Relaxed structures: Fm-3m PrH2(110) on R-3c GaBO3(10-14)

3 cells of PrH2(110) on 2 of GaBO3(10-14), with [1-1-2] along [20-2-1]; the film is strained by +4.3% and −4.7% in the plane and −0.6% along its normal. The learned potential PET-MAD placed the film on the substrate, for up to three pairs of terminations. DFT then relaxed up to 6 Å on each side of the interface, with the rest of the substrate held and the rest of the film rigid, and the same atoms of each slab alone.

The interface (28 B, 28 Ga, 36 H, 84 O and 18 Pr atoms), relaxed in r2SCAN+rVV10:
194
Lattice="0 7.0777 0 -9.1434 0 0 0 0 43.2" pbc="T T F"
O -6.062 0.803 6.714
O -1.491 0.803 6.714
O -7.655 4.344 6.714
O -3.083 4.344 6.714
O -8.181 1.718 7.381
B -6.783 1.702 7.407
O -3.609 1.718 7.381
B -2.212 1.702 7.407
B -6.932 5.242 7.407
B -2.36 5.242 7.407
O -5.535 5.258 7.379
O -0.963 5.258 7.379
Ga -9.062 3.519 7.618
Ga -4.49 3.519 7.618
Ga -4.655 7.059 7.62
Ga -0.083 7.059 7.62
O -6.129 2.639 8.25
O -1.557 2.639 8.25
O -7.586 6.179 8.251
O -3.014 6.179 8.251
O -5.275 0.252 9.424
O -0.703 0.252 9.424
O -8.44 3.792 9.422
O -3.868 3.792 9.422
O -7.774 1.162 10.134
O -3.203 1.162 10.134
Ga -6.835 2.919 10.134
Ga -2.263 2.919 10.134
O -5.942 4.701 10.133
O -1.371 4.701 10.133
Ga -6.883 6.457 10.133
Ga -2.311 6.457 10.133
B -4.576 1.159 10.185
B -0.004 1.159 10.185
B -9.141 4.697 10.183
B -4.57 4.697 10.183
O -5.264 2.055 10.961
O -0.692 2.055 10.961
O -8.455 5.594 10.959
O -3.883 5.594 10.959
O -7.546 3.223 12.003
O -2.975 3.223 12.003
O -6.169 6.762 12.003
O -1.597 6.762 12.003
O -8.235 0.574 12.798
B -6.858 0.574 12.798
O -3.664 0.574 12.798
B -2.286 0.574 12.798
Ga -4.572 2.343 12.798
Ga 0 2.343 12.798
B -6.858 4.113 12.798
O -5.48 4.113 12.798
B -2.286 4.113 12.798
O -0.908 4.113 12.798
Ga -4.572 5.882 12.798
Ga 0 5.882 12.798
O -6.169 1.464 13.593
O -1.597 1.464 13.593
O -7.546 5.003 13.593
O -2.975 5.003 13.593
O -8.455 2.637 14.64
O -3.883 2.637 14.64
O -5.261 6.176 14.64
O -0.689 6.176 14.64
Ga -6.858 1.757 15.435
Ga -2.286 1.757 15.435
O -5.949 3.527 15.435
B -4.572 3.527 15.435
O -1.378 3.527 15.435
B 0 3.527 15.435
Ga -6.858 5.296 15.435
Ga -2.286 5.296 15.435
O -7.766 7.066 15.435
B -4.572 7.066 15.435
O -3.194 7.066 15.435
B 0 7.066 15.435
O -5.261 0.878 16.23
O -0.689 0.878 16.23
O -8.455 4.417 16.23
O -3.883 4.417 16.23
O -7.546 2.051 17.278
O -2.975 2.051 17.278
O -6.169 5.59 17.278
O -1.597 5.59 17.278
Ga -4.572 1.172 18.072
Ga 0 1.172 18.072
B -6.858 2.941 18.072
O -5.48 2.941 18.072
B -2.286 2.941 18.072
O -0.908 2.941 18.072
Ga -4.572 4.71 18.072
Ga 0 4.71 18.072
O -8.235 6.48 18.072
B -6.858 6.48 18.072
O -3.664 6.48 18.072
B -2.286 6.48 18.072
O -6.169 0.292 18.867
O -1.597 0.292 18.867
O -7.546 3.831 18.867
O -2.975 3.831 18.867
O -8.469 1.441 19.922
O -3.885 1.451 19.909
O -5.286 4.982 19.93
O -0.684 5.047 19.886
Ga -6.909 0.627 20.73
Ga -2.272 0.616 20.687
O -5.95 2.341 20.737
B -4.586 2.346 20.67
B -9.117 2.391 20.732
Ga -6.92 4.095 20.737
Ga -2.241 4.123 20.698
B -4.592 5.901 20.667
O -3.227 5.941 20.709
B 0 5.88 20.727
O -1.372 2.331 20.776
O -7.771 5.9 20.808
O -3.889 3.244 21.439
O -8.441 3.305 21.416
O -5.29 6.781 21.478
O -0.706 6.808 21.488
O -1.645 4.483 22.403
O -7.568 0.93 22.64
O -2.895 0.871 22.706
O -6.204 4.332 22.762
Ga -0.072 0.029 23.232
Ga -4.527 3.455 23.184
Ga -4.481 7.042 23.17
B -2.19 5.222 23.344
O -5.431 1.713 23.48
B -6.745 5.362 23.504
B -2.292 1.764 23.631
O -3.604 5.271 23.589
B -6.8 1.426 23.691
O -8.112 5.533 23.692
O -0.978 1.538 23.98
O -5.912 6.262 24.12
O -3.035 2.782 24.174
O -1.424 5.968 24.234
O -7.322 1.502 24.94
Ga -9.032 5.025 25.363
Pr -3.045 4.437 26.224
H -8.802 6.607 26.171
Pr -0.061 2.06 26.272
H -3.891 6.784 26.253
H -5.361 4.561 26.364
Pr -6.209 6.823 26.4
H -2.319 2.158 26.478
H -7.569 1.181 27.738
H -1.521 3.66 28.036
H -3.834 3.273 28.111
H -2.408 5.751 28.112
Pr -3.119 0.896 28.217
H -0.76 0.868 28.174
H -5.393 0.991 28.2
H -8.44 3.323 28.222
Pr -6.131 3.335 28.236
Pr -0.08 5.509 28.271
H -6.86 5.616 28.286
Pr -3.057 4.445 30.145
H -5.424 4.461 30.134
H -6.812 2.077 30.181
H -2.376 2.105 30.172
Pr -0.025 2.076 30.202
H -0.704 4.395 30.249
H -8.465 6.835 30.164
Pr -6.082 6.815 30.223
H -3.75 6.776 30.192
H -5.426 0.911 32.112
Pr -3.049 0.907 32.1
H -0.676 0.903 32.113
H -8.473 3.271 32.112
Pr -6.097 3.266 32.1
H -3.724 3.262 32.113
H -6.771 5.621 32.113
H -2.378 5.63 32.112
Pr -0.001 5.625 32.1
H -6.792 2.065 34.112
H -2.363 2.116 34.112
Pr -0.004 2.088 34.146
Pr -3.051 4.447 34.146
H -0.697 4.424 34.112
H -5.411 4.475 34.112
H -8.459 6.834 34.112
Pr -6.099 6.807 34.146
H -3.745 6.784 34.112
Pr -3.047 0.91 35.926
Pr -6.095 3.27 35.926
Pr 0.001 5.629 35.926
H -0.705 0.807 36.17
H -5.395 1.006 36.184
H -3.753 3.167 36.17
H -8.443 3.365 36.184
H -6.801 5.526 36.17
H -2.347 5.725 36.184

The strained slab of Fm-3m PrH2(110) alone (36 H and 18 Pr atoms), relaxed in r2SCAN+rVV10:
54
Lattice="0 7.0777 0 -9.1434 0 0 0 0 24" pbc="T T F"
H -6.551 1.995 7.088
H -2.095 2.185 7.088
H -0.455 4.354 7.088
H -5.143 4.545 7.088
H -3.503 6.713 7.088
H -8.19 6.904 7.088
Pr -8.895 2.09 7.324
Pr -2.799 4.45 7.324
Pr -5.847 6.809 7.324
Pr -2.799 0.91 9.042
Pr -5.846 3.269 9.042
Pr -8.894 5.629 9.042
H -5.136 0.948 9.086
H -0.462 0.873 9.086
H -3.509 3.232 9.086
H -8.184 3.307 9.086
H -6.557 5.591 9.086
H -2.088 5.666 9.086
Pr -8.893 2.088 11.046
Pr -2.797 4.448 11.046
Pr -5.845 6.807 11.046
H -6.527 2.079 11.052
H -2.116 2.099 11.051
H -0.431 4.438 11.052
H -5.164 4.458 11.052
H -8.212 6.817 11.052
H -3.479 6.797 11.052
H -5.173 0.913 13.006
Pr -2.796 0.908 12.994
H -0.423 0.904 13.008
H -8.221 3.272 13.006
Pr -5.844 3.267 12.994
H -3.471 3.263 13.008
Pr -8.892 5.627 12.994
H -6.519 5.622 13.008
H -2.125 5.631 13.006
Pr -8.895 2.089 15.04
H -6.54 2.066 15.006
H -2.111 2.117 15.006
Pr -2.799 4.449 15.04
H -0.444 4.426 15.006
H -5.158 4.476 15.006
H -8.206 6.835 15.006
Pr -5.847 6.808 15.04
H -3.492 6.785 15.006
Pr -2.795 0.911 16.821
Pr -5.843 3.271 16.821
Pr -8.89 5.63 16.821
H -0.453 0.808 17.065
H -5.142 1.007 17.079
H -3.5 3.168 17.065
H -8.19 3.367 17.079
H -6.548 5.527 17.065
H -2.094 5.726 17.079
